Relaxed surfaces of CuIr2B (P63/mmc)

Miller indices refer to the conventional cell with roughly a = 2.8 Å, c = 14.0 Å. A slab's termination, or an adsorbate's site, needn't be the most stable one. Unless it was free, the lattice is the bulk crystal's, which may come from another functional.

A (0001) slab with H2O added as an adsorbate (B14Cu14H2Ir28O), relaxed in r2SCAN with the first 28 atoms held:
59
Lattice="-1.3741 7.1401 0 -6.8706 2.38 0 0 0 26.7328" pbc="T T F"
Cu 0 0 5.937
Cu -4.122 2.38 5.937
Cu -1.374 2.38 5.937
Cu -5.496 4.76 5.937
Cu -2.748 4.76 5.937
Cu -6.871 7.14 5.937
Cu -4.122 7.14 5.937
Ir -2.748 1.587 8.067
Ir -6.871 3.967 8.067
Ir -4.122 3.967 8.067
Ir -1.374 3.967 8.067
Ir -5.496 6.347 8.067
Ir -2.748 6.347 8.067
Ir -6.871 8.727 8.067
B -1.374 0.793 9.552
B -5.496 3.173 9.552
B -2.748 3.173 9.552
B -6.871 5.553 9.552
B -4.122 5.553 9.552
B -1.374 5.553 9.552
B -5.496 7.933 9.552
Ir -2.748 1.587 11.038
Ir -6.871 3.967 11.038
Ir -4.122 3.967 11.038
Ir -1.374 3.967 11.038
Ir -5.496 6.347 11.038
Ir -2.748 6.347 11.038
Ir -6.871 8.727 11.038
Cu -6.844 2.395 13.213
Cu -4.15 2.396 13.214
Cu -1.378 2.378 13.196
Cu -5.495 4.728 13.213
Cu -2.748 4.761 13.196
Cu -6.867 7.138 13.196
Cu -4.122 7.14 13.192
Ir -1.377 0.794 15.333
Ir -2.743 3.175 15.337
Ir -1.37 5.548 15.333
Ir -6.873 5.553 15.334
Ir -4.115 5.558 15.335
Ir -5.491 7.924 15.336
Ir -5.494 3.172 15.421
B -2.759 1.589 16.877
B -6.912 3.989 16.882
B -4.082 3.994 16.882
B -1.374 3.968 16.875
B -5.499 6.331 16.872
B -2.737 6.354 16.873
B -6.868 8.676 16.881
Ir -1.4 0.795 18.336
Ir -5.499 3.176 18.311
Ir -2.735 3.176 18.341
Ir -1.385 5.539 18.338
Ir -6.883 5.568 18.34
Ir -4.116 5.571 18.339
Ir -5.492 7.916 18.341
O -5.42 3.165 20.564
H -4.863 2.385 20.721
H -4.847 3.93 20.735

A (0001) slab with H2O added as an adsorbate (B14Cu14H2Ir28O), relaxed in r2SCAN with the first 28 atoms held:
59
Lattice="-1.3741 7.1401 0 -6.8706 2.38 0 0 0 26.7328" pbc="T T F"
Ir -1.374 0.793 5.899
Ir -5.496 3.173 5.899
Ir -2.748 3.173 5.899
Ir -6.871 5.553 5.899
Ir -4.122 5.553 5.899
Ir -1.374 5.553 5.899
Ir -5.496 7.933 5.899
B -2.748 1.587 7.356
B -6.871 3.967 7.356
B -4.122 3.967 7.356
B -1.374 3.967 7.356
B -5.496 6.347 7.356
B -2.748 6.347 7.356
B -6.871 8.727 7.356
Ir -1.374 0.793 8.899
Ir -5.496 3.173 8.899
Ir -2.748 3.173 8.899
Ir -6.871 5.553 8.899
Ir -4.122 5.553 8.899
Ir -1.374 5.553 8.899
Ir -5.496 7.933 8.899
Cu 0 0 11.038
Cu -4.122 2.38 11.038
Cu -1.374 2.38 11.038
Cu -5.496 4.76 11.038
Cu -2.748 4.76 11.038
Cu -6.871 7.14 11.038
Cu -4.122 7.14 11.038
Ir -2.748 1.585 13.204
Ir -6.869 3.964 13.207
Ir -4.122 3.968 13.203
Ir -1.371 3.966 13.203
Ir -5.495 6.346 13.202
Ir -2.746 6.348 13.207
Ir -6.87 8.727 13.208
B -1.367 0.791 14.698
B -5.501 3.17 14.697
B -2.746 3.175 14.682
B -6.872 5.537 14.689
B -4.109 5.559 14.69
B -1.374 5.561 14.696
B -5.504 7.939 14.688
Ir -5.498 6.347 16.148
Ir -2.743 1.585 16.16
Ir -6.867 3.958 16.195
Ir -4.125 3.963 16.159
Ir -1.373 3.973 16.158
Ir -2.74 6.352 16.193
Ir -6.879 8.73 16.193
Cu -4.07 2.393 18.296
Cu -1.41 2.421 18.285
Cu -2.759 4.719 18.29
Cu -5.44 4.804 18.289
Cu -6.858 7.069 18.295
Cu -4.19 7.158 18.283
Cu -8.2 9.49 18.371
O -0.141 0.096 20.519
H -7.04 3.429 20.674
H -2.421 6.931 20.666

A (0001) slab with NH3 added as an adsorbate (B14Cu14H3Ir28N), relaxed in r2SCAN with the first 28 atoms held:
60
Lattice="-1.3741 7.1401 0 -6.8706 2.38 0 0 0 26.7328" pbc="T T F"
Cu 0 0 5.937
Cu -4.122 2.38 5.937
Cu -1.374 2.38 5.937
Cu -5.496 4.76 5.937
Cu -2.748 4.76 5.937
Cu -6.871 7.14 5.937
Cu -4.122 7.14 5.937
Ir -2.748 1.587 8.067
Ir -6.871 3.967 8.067
Ir -4.122 3.967 8.067
Ir -1.374 3.967 8.067
Ir -5.496 6.347 8.067
Ir -2.748 6.347 8.067
Ir -6.871 8.727 8.067
B -1.374 0.793 9.552
B -5.496 3.173 9.552
B -2.748 3.173 9.552
B -6.871 5.553 9.552
B -4.122 5.553 9.552
B -1.374 5.553 9.552
B -5.496 7.933 9.552
Ir -2.748 1.587 11.038
Ir -6.871 3.967 11.038
Ir -4.122 3.967 11.038
Ir -1.374 3.967 11.038
Ir -5.496 6.347 11.038
Ir -2.748 6.347 11.038
Ir -6.871 8.727 11.038
Cu -4.125 2.381 13.195
Cu -1.372 2.382 13.195
Cu -5.496 4.76 13.191
Cu -2.719 4.778 13.213
Cu -4.122 7.137 13.195
Cu -1.373 7.106 13.213
Cu -6.901 7.156 13.213
Ir -1.379 0.794 15.333
Ir -5.491 3.179 15.335
Ir -2.746 3.169 15.333
Ir -6.869 5.546 15.335
Ir -4.13 5.556 15.335
Ir -5.494 7.938 15.333
Ir -1.374 5.553 15.441
B -2.748 1.587 16.867
B -1.373 3.914 16.879
B -6.868 3.953 16.873
B -4.112 3.976 16.873
B -5.51 6.351 16.873
B -2.794 6.372 16.879
B -6.826 8.754 16.879
Ir -1.386 0.811 18.336
Ir -5.482 3.193 18.338
Ir -2.757 3.154 18.336
Ir -6.861 5.531 18.338
Ir -4.147 5.556 18.338
Ir -1.374 5.553 18.322
Ir -5.475 7.935 18.336
N -1.374 5.553 20.471
H -2.235 5.133 20.81
H -1.308 6.509 20.81
H -7.45 7.398 20.81

A (0001) slab with NH3 added as an adsorbate (B14Cu14H3Ir28N), relaxed in r2SCAN with the first 28 atoms held:
60
Lattice="-1.3741 7.1401 0 -6.8706 2.38 0 0 0 26.7328" pbc="T T F"
Ir -1.374 0.793 5.899
Ir -5.496 3.173 5.899
Ir -2.748 3.173 5.899
Ir -6.871 5.553 5.899
Ir -4.122 5.553 5.899
Ir -1.374 5.553 5.899
Ir -5.496 7.933 5.899
B -2.748 1.587 7.356
B -6.871 3.967 7.356
B -4.122 3.967 7.356
B -1.374 3.967 7.356
B -5.496 6.347 7.356
B -2.748 6.347 7.356
B -6.871 8.727 7.356
Ir -1.374 0.793 8.899
Ir -5.496 3.173 8.899
Ir -2.748 3.173 8.899
Ir -6.871 5.553 8.899
Ir -4.122 5.553 8.899
Ir -1.374 5.553 8.899
Ir -5.496 7.933 8.899
Cu 0 0 11.038
Cu -4.122 2.38 11.038
Cu -1.374 2.38 11.038
Cu -5.496 4.76 11.038
Cu -2.748 4.76 11.038
Cu -6.871 7.14 11.038
Cu -4.122 7.14 11.038
Ir -2.747 1.588 13.209
Ir -6.873 3.967 13.209
Ir -4.123 3.965 13.205
Ir -1.374 3.965 13.209
Ir -5.498 6.349 13.205
Ir -2.746 6.347 13.205
Ir -6.871 8.727 13.203
B -1.375 0.804 14.7
B -5.51 3.184 14.687
B -2.738 3.169 14.7
B -6.879 5.547 14.7
B -1.376 5.536 14.687
B -4.122 5.553 14.679
B -5.481 7.94 14.687
Ir -6.871 8.727 16.141
Ir -2.74 1.594 16.202
Ir -6.881 3.97 16.202
Ir -4.117 3.964 16.156
Ir -1.372 3.956 16.202
Ir -5.502 6.343 16.156
Ir -2.749 6.353 16.156
Cu -4.211 2.415 18.288
Cu -5.436 4.778 18.29
Cu -2.794 4.803 18.29
Cu -1.36 7.046 18.288
Cu -4.137 7.079 18.29
Cu -6.796 7.2 18.288
Cu -1.374 2.38 18.402
N -1.374 2.38 20.445
H -0.685 1.727 20.8
H -2.284 2.11 20.8
H -1.153 3.303 20.8
